Relaxed structures from a DFT study of antisite disorder in AuAl2 (Fm-3m); long-range order parameter 0.74, where 1 is ordered and 0 random

They can include metastable forms, forms that only their symmetry keeps from distorting, and reference structures, such as a clean host or a free molecule. Many lattices were held, and may come from another functional. Learned potentials proposed many of the starting structures, and made any amorphous part.

A periodic cell (138 Al and 69 Au atoms), relaxed in PBEsol with the lattice free:
207
Lattice="6.0333 -9.0737 9.0917 -12.0723 -9.048 -3.001 9.0584 -9.0276 -12.0818" pbc="T T T"
Au -2.956 -18.065 -15.011
Al -1.396 -16.611 -13.588
Au -2.977 -15.215 -12.23
Au 0.014 -18.111 -11.998
Al 2.975 -15.045 -12.014
Au 6.179 -11.999 -11.912
Al 4.535 -16.59 -10.55
Au -1.473 -13.513 -10.609
Al 1.26 -13.535 -10.564
Al 4.565 -13.48 -10.615
Al 4.563 -10.464 -10.552
Al 1.501 -19.656 -10.524
Al -1.491 -19.562 -10.469
Al 1.458 -16.59 -10.497
Al -1.502 -16.471 -10.532
Al -4.558 -16.446 -10.532
Al 7.606 -10.459 -10.462
Au -3.01 -18.007 -9.053
Al 6.075 -15.009 -9.055
Al 2.949 -12.043 -9.079
Au 0.016 -21.115 -9.016
Al 3.028 -18.116 -8.998
Au -3.189 -12.035 -9.005
Au 6.018 -8.968 -9.026
Au -6.203 -15.176 -8.875
Au 0.071 -15.126 -8.915
Au 9.016 -11.943 -8.893
Al -1.514 -19.566 -7.558
Al -4.571 -13.642 -7.602
Al 10.574 -13.644 -7.603
Al -1.507 -13.467 -7.619
Au -1.31 -10.574 -7.636
Al 1.533 -22.621 -7.47
Al -4.497 -16.557 -7.539
Al -1.503 -16.573 -7.512
Al 1.526 -16.578 -7.452
Al 4.594 -16.566 -7.494
Al 7.664 -16.541 -7.46
Al 1.527 -13.598 -7.457
Al -7.718 -13.477 -7.517
Al 4.507 -13.516 -7.513
Al 7.542 -13.46 -7.477
Al -4.603 -10.61 -7.498
Al 1.327 -10.519 -7.522
Al 4.491 -10.465 -7.548
Al 7.515 -10.435 -7.508
Al 4.467 -7.522 -7.529
Al 4.529 -22.638 -7.423
Al 1.496 -19.671 -7.446
Al 4.507 -19.591 -7.364
Au -2.992 -15.039 -6.056
Au 0.017 -18.086 -6.025
Au 6.069 -18.035 -5.981
Au 3.085 -15.096 -5.996
Au -5.989 -12.187 -5.994
Au 5.981 -11.968 -6.046
Au -3.063 -9.133 -6.027
Au 2.913 -9.052 -6.048
Au 3.029 -21.14 -5.919
Au 8.961 -14.914 -5.914
Au 0.075 -12.194 -5.902
Al -7.552 -10.557 -4.758
Al 10.612 -16.559 -4.668
Au 1.479 -4.518 -4.658
Al 7.626 -22.534 -4.613
Al -1.527 -19.58 -4.612
Al 7.663 -19.54 -4.601
Al -1.478 -16.549 -4.565
Al -1.494 -10.6 -4.588
Al 7.578 -10.507 -4.591
Al 1.543 -19.561 -4.515
Al 4.535 -19.563 -4.468
Al 1.53 -16.604 -4.494
Al 4.524 -16.611 -4.472
Al 7.59 -16.567 -4.478
Al 13.628 -16.594 -4.45
Al -4.525 -16.489 -4.546
Al -7.531 -13.592 -4.514
Al -4.501 -13.592 -4.509
Al -1.519 -13.593 -4.479
Al 1.559 -13.622 -4.464
Al 4.534 -13.519 -4.53
Al 7.47 -13.456 -4.503
Al 10.591 -13.521 -4.5
Al -4.505 -10.607 -4.513
Al 1.493 -10.564 -4.474
Al 4.434 -10.543 -4.547
Al -1.614 -7.591 -4.548
Al 4.355 -7.562 -4.5
Al 1.425 -7.432 -4.528
Al 1.495 -22.643 -4.419
Al 4.578 -22.623 -4.407
Al 10.695 -19.681 -4.411
Al -10.519 -10.518 -4.434
Au -4.663 -7.624 -4.305
Au -0.083 -21.012 -3.147
Au 6.178 -20.979 -3.135
Al -3.052 -18.09 -3.053
Au 9.164 -18.065 -3.066
Au -8.888 -11.941 -3.08
Au -0.031 -9.041 -3.058
Au -6.051 -15.091 -2.995
Au -0.008 -15.092 -2.996
Au 12.066 -15.069 -3.035
Al 6.029 -15.042 -2.952
Au -3.009 -12.083 -2.999
Au 3.046 -12.066 -2.982
Au 9.012 -12.02 -3.045
Al -6.1 -9.148 -2.977
Al 6.021 -9.039 -3.02
Au -2.83 -5.938 -3.002
Au 3.04 -18.106 -2.945
Au 3 -6.056 -2.912
Au 1.376 -22.769 -1.562
Al 1.536 -19.745 -1.593
Al 7.608 -19.527 -1.599
Al -4.491 -13.644 -1.553
Al 10.54 -13.559 -1.558
Al -1.538 -10.523 -1.562
Al -4.505 -7.397 -1.625
Al -1.493 -19.603 -1.541
Al -4.645 -16.67 -1.487
Al -1.507 -16.579 -1.532
Al 13.532 -16.604 -1.527
Al 1.542 -16.546 -1.52
Al 7.7 -16.533 -1.545
Al 10.612 -16.544 -1.502
Al -7.673 -13.63 -1.545
Al 1.497 -13.56 -1.54
Al -10.535 -10.669 -1.454
Al -4.536 -10.661 -1.474
Al 7.481 -10.627 -1.497
Al 1.53 -10.488 -1.498
Al -7.583 -7.575 -1.465
Al -1.534 -7.59 -1.543
Al 1.47 -7.584 -1.52
Al 4.502 -7.498 -1.479
Al 4.551 -19.747 -1.411
Al 4.448 -16.548 -1.441
Al -1.561 -13.609 -1.422
Al 4.475 -13.564 -1.41
Al 7.598 -13.528 -1.431
Al -7.546 -10.614 -1.367
Al 4.513 -10.576 -1.447
Au -4.723 -4.47 -1.413
Al -1.522 -4.507 -1.412
Al 1.541 -4.543 -1.325
Au 6.157 -17.981 -0.192
Au 0.025 -12.014 -0.192
Al 0.059 -18.114 -0.053
Au -3.132 -15.244 -0.074
Au -3.118 -9.054 -0.052
Au 9.1 -15.041 0.029
Au 3.063 -8.965 -0.045
Au -0.064 -6.184 -0.035
Al -6.017 -12.231 0.086
Au 6.011 -12.088 0.06
Al 2.9 -15.016 0.184
Al -1.591 -7.581 1.425
Au -1.38 -19.477 1.469
Al 4.501 -16.843 1.483
Al -1.675 -16.711 1.469
Al 7.58 -16.59 1.471
Al 10.735 -13.618 1.487
Au -1.63 -13.449 1.457
Al -1.529 -10.704 1.467
Al -4.504 -10.59 1.522
Al 7.494 -10.588 1.535
Al 4.564 -7.606 1.544
Al -1.258 -4.502 1.539
Au 1.525 -4.503 1.525
Al 1.532 -16.709 1.633
Al -4.608 -16.643 1.553
Al -4.361 -13.702 1.641
Al 4.562 -13.571 1.588
Al 7.525 -13.637 1.618
Au 1.599 -10.607 1.632
Al 4.402 -10.571 1.557
Al 1.516 -7.563 1.633
Al -7.561 -13.666 1.67
Al 1.258 -13.299 1.774
Au -0.125 -15.3 2.838
Au 9.139 -12.057 2.817
Au 5.896 -15.29 2.904
Au -0.267 -9.051 2.952
Au -3.153 -18.071 3.105
Au -6.014 -15.115 3.112
Au 6.027 -9.153 3.071
Au 3.187 -6.1 3.072
Au 3.23 -12.164 3.229
Au -3.149 -11.97 3.204
Al 1.628 -10.301 4.322
Al -1.473 -13.609 4.381
Al -1.505 -16.622 4.538
Au 1.323 -13.705 4.513
Al -4.519 -16.576 4.633
Al 4.794 -13.621 4.607
Al 7.645 -10.738 4.564
Al -1.539 -10.544 4.589
Au 1.455 -7.609 4.62
Al 4.51 -7.632 4.602
Al 4.668 -10.634 4.661
Al 0.209 -12.026 5.916
Au -2.927 -15.081 6.088
Au 3.163 -9.196 6.176
Au 6.084 -12.07 6.28
Al 4.606 -10.585 7.709

A periodic cell (138 Al and 69 Au atoms), relaxed in PBEsol with the lattice free:
207
Lattice="9.0711 9.1171 -6.077 -11.9812 9.0211 -3.0122 0.013 9.0611 15.1283" pbc="T T T"
Al -4.419 16.582 -7.561
Al -1.454 16.675 -7.548
Au -2.878 15.047 -6.098
Au 9.019 9.171 -6.011
Au 0.001 11.954 -5.98
Al 1.512 13.68 -4.767
Al 7.337 10.563 -4.567
Al -4.39 13.536 -4.579
Al -7.499 13.551 -4.557
Al 4.639 13.615 -4.604
Al -4.382 16.481 -4.584
Al -1.368 16.535 -4.614
Al 4.538 7.63 -4.549
Al 1.53 10.433 -4.532
Al -4.48 10.532 -4.499
Al -1.506 10.52 -4.527
Au 4.508 10.656 -4.476
Al -1.432 13.542 -4.532
Al 1.588 16.657 -4.526
Al 3.013 12.143 -3.17
Au 3.025 6.051 -3.057
Au -0.044 8.961 -3.082
Au -5.982 9.002 -3.021
Au -8.965 12.044 -3.047
Au -2.939 12.054 -3.009
Al -5.935 15.063 -2.964
Au 0.096 15.084 -3.043
Al -2.919 18.067 -3.039
Au 6.088 8.955 -2.914
Au 1.627 10.734 -1.656
Al 4.549 13.67 -1.706
Al -1.506 4.544 -1.553
Al 1.524 4.54 -1.577
Al 4.401 10.481 -1.557
Al 7.582 10.555 -1.598
Al 1.545 16.669 -1.574
Al -4.541 19.617 -1.608
Al -4.574 4.585 -1.5
Al -7.431 7.515 -1.453
Al -4.432 7.547 -1.525
Al -1.505 7.52 -1.547
Al 4.477 7.515 -1.524
Al 1.5 7.594 -1.541
Al -10.415 10.516 -1.548
Al -7.462 10.519 -1.524
Al -4.447 10.514 -1.541
Al -1.339 10.576 -1.498
Al -7.49 13.472 -1.481
Al -4.437 13.466 -1.484
Al 1.502 13.511 -1.515
Al -1.445 13.579 -1.546
Al -1.372 16.576 -1.513
Al -1.375 19.646 -1.547
Al -4.539 16.705 -1.426
Al 6.058 12.177 -0.213
Au -3.045 21.038 -0.206
Au -2.956 3.086 -0.092
Au 0.011 6.016 -0.065
Al 3.097 15.136 -0.081
Au 2.985 8.939 0.031
Au -8.976 9.031 0.031
Au -2.925 9.073 -0.036
Au -5.959 12.018 0.003
Al -2.992 15.146 0.019
Au 0.055 18.146 -0.019
Au -5.873 6.14 0.114
Au -0.021 12.165 0.119
Al -6.103 18.273 0.052
Au 4.744 10.664 1.307
Al 1.495 4.515 1.414
Al -1.503 4.567 1.445
Al -1.462 7.532 1.449
Al 7.602 13.698 1.403
Au -7.407 16.655 1.407
Al 1.475 7.487 1.471
Al -4.382 7.596 1.505
Al -10.443 10.538 1.533
Al -1.45 10.539 1.514
Al -7.486 10.585 1.49
Al -4.398 10.566 1.472
Al -4.442 13.465 1.51
Al -10.448 13.561 1.548
Al -7.47 13.614 1.503
Al 1.54 13.655 1.483
Al 4.7 13.694 1.478
Al 1.477 16.579 1.455
Al -1.458 16.709 1.544
Al 4.671 16.672 1.463
Al 1.602 19.639 1.469
Al -4.407 19.686 1.517
Al -1.436 19.78 1.507
Al 4.436 7.556 1.6
Al 1.636 10.606 1.558
Al -1.512 13.574 1.581
Al -4.561 16.695 1.585
Au -1.534 22.509 1.597
Au 2.925 5.932 2.943
Au -0.001 8.96 2.923
Au 3.179 12.35 2.905
Au 2.98 17.972 2.865
Al -0.023 2.987 2.971
Au -2.952 6.061 3.008
Au -8.958 12.054 3.037
Au -5.81 14.932 2.977
Au 6.156 15.193 2.983
Au -2.947 18.175 3.023
Au -3.015 24.371 3.006
Al -5.946 9.1 3.063
Au -2.945 12.03 3.074
Al 0.016 15.099 3.102
Au 0.27 21.026 3.077
Au 1.52 10.709 4.368
Al -1.406 4.64 4.503
Al -4.385 7.58 4.541
Al -1.428 7.573 4.517
Al 1.662 7.67 4.5
Al -1.294 10.569 4.534
Al -7.436 13.634 4.527
Al 7.688 13.643 4.491
Al 4.673 13.729 4.517
Al -4.546 16.652 4.547
Al 4.588 16.739 4.522
Al 7.525 16.723 4.505
Al -7.354 19.638 4.525
Al -4.402 19.7 4.527
Al -1.411 19.736 4.54
Al -4.308 22.686 4.528
Al -7.496 10.62 4.611
Al -4.425 10.623 4.645
Al 4.312 10.764 4.632
Al -10.499 13.511 4.583
Al 1.623 13.486 4.595
Al -4.451 13.56 4.607
Al -1.538 13.577 4.617
Au -7.285 16.587 4.578
Al -1.52 16.698 4.602
Al 1.568 16.658 4.568
Al 1.75 19.578 4.562
Au -1.319 22.784 4.602
Au 0.092 6.091 6.019
Au -2.925 9.083 6.044
Au 6.105 12.167 6.004
Au -9.035 14.977 6.003
Au 3.08 15.146 5.994
Au 0.058 18.158 6.032
Al 0.09 24.287 5.989
Au -5.992 12.085 6.109
Au -3.015 15.172 6.063
Au 6.115 18.129 6.137
Au -5.825 18.323 6.126
Au -2.964 21.107 6.126
Au 2.983 9.178 6.174
Au -0.009 12.209 6.154
Au 3.071 21.146 6.186
Al 1.621 7.524 7.519
Al -1.426 7.555 7.52
Al -1.451 10.584 7.515
Al 4.618 13.663 7.504
Al 1.527 16.607 7.525
Al 4.562 16.62 7.536
Al -1.343 22.592 7.532
Al 1.563 10.71 7.588
Al -7.537 13.626 7.635
Al -4.442 13.569 7.551
Al -1.473 13.703 7.571
Al 1.604 13.674 7.556
Al -10.287 16.537 7.642
Au -7.414 16.559 7.623
Al -4.597 16.582 7.64
Al -1.461 16.645 7.568
Al 7.543 16.69 7.635
Al -7.562 19.571 7.629
Al -1.469 19.58 7.587
Al 4.572 19.632 7.645
Al 1.527 19.667 7.567
Al -4.454 22.647 7.58
Au 1.395 22.899 7.57
Al -4.478 10.542 7.681
Al -4.41 19.682 7.664
Au -2.844 12.139 8.984
Au 3.183 12.208 8.992
Au 2.996 18.05 8.996
Al 0.071 9.053 9.092
Au 0.066 15.114 9.067
Au 6.07 15.141 9.071
Au -2.988 18.083 9.095
Au -5.957 21.139 9.118
Au -5.864 14.882 9.228
Au -9.002 18.13 9.274
Au 1.5 10.542 10.424
Au -4.506 10.516 10.474
Al -7.377 16.587 10.465
Al -1.567 10.581 10.634
Al 1.549 13.506 10.572
Al -1.443 13.624 10.562
Al 4.585 13.645 10.587
Al -10.574 16.628 10.624
Al -4.449 16.568 10.602
Al -1.497 16.553 10.568
Al 1.549 16.579 10.571
Al -7.419 19.619 10.618
Al -4.429 13.347 10.667
Al -7.477 13.488 10.702
Au -0.042 12.123 12.122
Au -2.994 15.051 12.082
Al -1.483 10.584 13.612
Al 1.457 10.621 13.603

A periodic cell (138 Al and 69 Au atoms), relaxed in PBEsol with the lattice free:
207
Lattice="12.0559 -3.0128 9.0474 3.0413 15.1363 -0.0121 -6.0177 3.0021 15.0619" pbc="T T T"
Au 1.675 7.723 1.369
Al 1.57 4.69 1.474
Al 1.452 10.491 1.543
Al 1.563 1.514 1.591
Au 4.436 13.518 1.613
Au 3.259 0.065 2.903
Au -0.023 3.199 2.872
Au 6.043 9.053 3.038
Al 3.032 12.058 3.048
Au 3.082 6.008 3.122
Al 4.598 13.895 4.397
Au 1.518 1.54 4.515
Al -1.287 1.627 4.534
Al 1.535 4.438 4.531
Al 1.513 7.545 4.474
Al 7.546 7.534 4.527
Al 7.61 13.647 4.467
Al 4.434 1.575 4.581
Al 4.546 7.58 4.581
Al 1.526 10.527 4.579
Al 4.544 10.51 4.558
Al 7.575 10.571 4.608
Al 1.523 13.531 4.592
Al 4.548 4.625 4.656
Au 5.971 12.215 5.835
Au 9.161 8.958 5.931
Au 6.021 -0.004 5.997
Au 9 2.972 6.019
Au 0.02 6.023 5.979
Au 6.07 6.126 6.125
Au 3.008 9.08 6.07
Al 0.023 12.034 6.136
Au 2.918 15.042 6.074
Au 3.11 3.14 6.173
Al 1.505 1.499 7.399
Al -1.564 7.485 7.427
Al 7.45 -1.519 7.496
Al -1.539 1.508 7.539
Al 4.536 1.501 7.548
Al 7.459 1.544 7.51
Al 10.552 1.518 7.489
Al -1.503 4.528 7.475
Al 7.517 4.521 7.525
Al 1.505 7.514 7.488
Al 4.651 10.644 7.466
Al 7.504 13.569 7.451
Al 4.572 13.65 7.471
Al 10.449 4.489 7.552
Al 1.504 4.583 7.558
Al 4.546 4.619 7.625
Al 4.457 7.558 7.557
Al 10.579 7.556 7.563
Al 7.503 7.784 7.562
Al 10.486 10.479 7.563
Au 7.642 10.683 7.594
Al 1.513 13.631 7.619
Al 1.605 10.518 7.752
Au -0.109 8.95 8.898
Au 3.012 -0.021 8.989
Al 9.002 -0.027 9.001
Au 0.02 3.018 8.966
Au 11.993 2.996 8.964
Au 12.115 9.05 9.044
Au 3.162 12.2 8.969
Au 11.957 -2.826 9.1
Au 6.019 3.042 9.066
Au 2.965 6.076 9.123
Al 9.005 6.095 9.063
Au 5.848 9.078 9.057
Al 9.045 12.106 9.088
Au 0 15.126 9.069
Al 1.487 1.471 10.449
Al -1.467 4.589 10.409
Al 4.523 1.462 10.509
Al -1.53 1.566 10.451
Al 10.511 1.59 10.495
Al -1.598 7.593 10.467
Al 1.56 7.809 10.514
Al 7.523 10.349 10.502
Au 1.486 10.583 10.548
Al 10.645 10.581 10.543
Al 13.66 10.593 10.498
Al 1.479 13.485 10.523
Al -1.583 13.619 10.512
Al 10.556 -1.419 10.614
Al 7.5 1.539 10.566
Al 1.516 4.448 10.572
Al 4.451 4.489 10.56
Al 7.526 4.53 10.563
Al 10.678 4.561 10.578
Au 7.497 7.385 10.644
Al 4.534 7.552 10.567
Al 10.542 7.605 10.592
Al -1.331 10.59 10.55
Al 4.381 10.598 10.574
Al 4.57 13.634 10.626
Al 10.566 13.612 10.602
Al 7.51 13.678 10.555
Au -2.919 3.202 11.915
Al 0.025 6.148 11.949
Au 6.15 11.981 11.91
Au 2.907 15.194 11.88
Au 3.017 2.867 12
Au 9.043 3.043 12.017
Au -2.975 9.106 12.046
Au 6.024 -0.013 12.061
Al 5.974 5.975 12.129
Au 9.169 9.179 12.113
Al 12.162 12.123 12.119
Au 11.989 6.117 12.169
Au 3.141 9.011 12.195
Au -0.096 12.252 12.168
Au 1.419 4.711 13.433
Al 1.472 10.555 13.427
Al 1.35 16.614 13.419
Al 1.511 1.327 13.485
Al 10.544 1.562 13.541
Al -1.433 4.561 13.548
Al 7.575 7.628 13.498
Al 1.726 13.569 13.517
Au 4.541 13.626 13.533
Al 7.439 13.606 13.54
Al -1.467 13.916 13.507
Al 4.558 1.499 13.561
Al 7.543 1.514 13.556
Al 4.336 4.425 13.605
Al 7.529 4.447 13.583
Al -4.449 4.465 13.592
Al 10.538 4.511 13.556
Al -4.445 7.549 13.576
Al 1.558 7.526 13.613
Al -1.516 7.578 13.571
Al 10.501 7.558 13.614
Al -1.441 10.554 13.553
Al 7.573 10.615 13.575
Al 10.583 10.617 13.644
Al 4.613 10.687 13.561
Al 10.534 13.667 13.598
Au -1.393 16.682 13.582
Al 4.623 7.624 13.65
Au -0.099 2.811 14.884
Au 9.081 -0.004 15.017
Au 8.975 6.013 15.002
Al -2.882 12.218 15.017
Au 6.004 3.012 15.081
Au -2.961 6.034 15.089
Au 3.184 6.164 15.108
Au 0.021 9.03 15.066
Au 6.112 9.123 15.088
Au 2.933 11.905 15.095
Au 9.058 12.126 15.057
Au 0.256 14.966 15.098
Au 6.166 15.256 15.152
Al 4.559 13.567 16.279
Al 7.57 1.503 16.52
Al 1.568 1.707 16.5
Al -1.294 4.581 16.497
Au 1.385 4.556 16.49
Al 10.48 7.435 16.531
Al 7.617 13.637 16.533
Al 10.641 13.611 16.535
Al 1.548 16.617 16.509
Al 4.507 4.53 16.602
Al 7.5 4.543 16.567
Al 1.51 7.461 16.617
Al 7.548 7.542 16.551
Al -1.496 7.564 16.59
Al 4.61 7.609 16.617
Al -1.518 10.526 16.608
Al 1.493 10.476 16.612
Al 4.529 10.535 16.567
Al 10.548 10.665 16.605
Al 1.602 13.474 16.632
Al -1.352 13.672 16.603
Al 4.589 1.522 16.704
Al 7.585 10.594 16.654
Au 5.992 12.207 17.918
Au 6.158 -0.067 18.01
Au 9.009 3.026 18.029
Au 9.183 8.998 17.993
Al 3.162 15.111 18.013
Au 3.067 3.051 18.112
Au 6.05 6.046 18.096
Au 3.044 9.023 18.111
Au -0.084 6.16 18.221
Al 7.576 13.625 19.435
Al 7.451 1.551 19.544
Al 1.467 4.539 19.494
Al 7.64 7.566 19.505
Al 4.651 10.558 19.475
Al 1.626 1.529 19.595
Al 4.578 4.472 19.608
Al 7.565 4.561 19.583
Al 4.491 7.457 19.586
Al 1.508 7.591 19.645
Au 7.344 10.363 19.598
Al 4.567 13.535 19.569
Al 10.62 13.652 19.682
Au 4.462 1.288 19.766
Au 8.976 12.155 20.968
Au 6.15 3.088 21.154
Al 6.042 8.936 21.156
Al 6.045 14.995 21.18
Al 4.597 1.531 22.488
Al 7.576 10.628 22.485
Al 7.623 7.498 22.726
Al 7.72 13.581 22.681
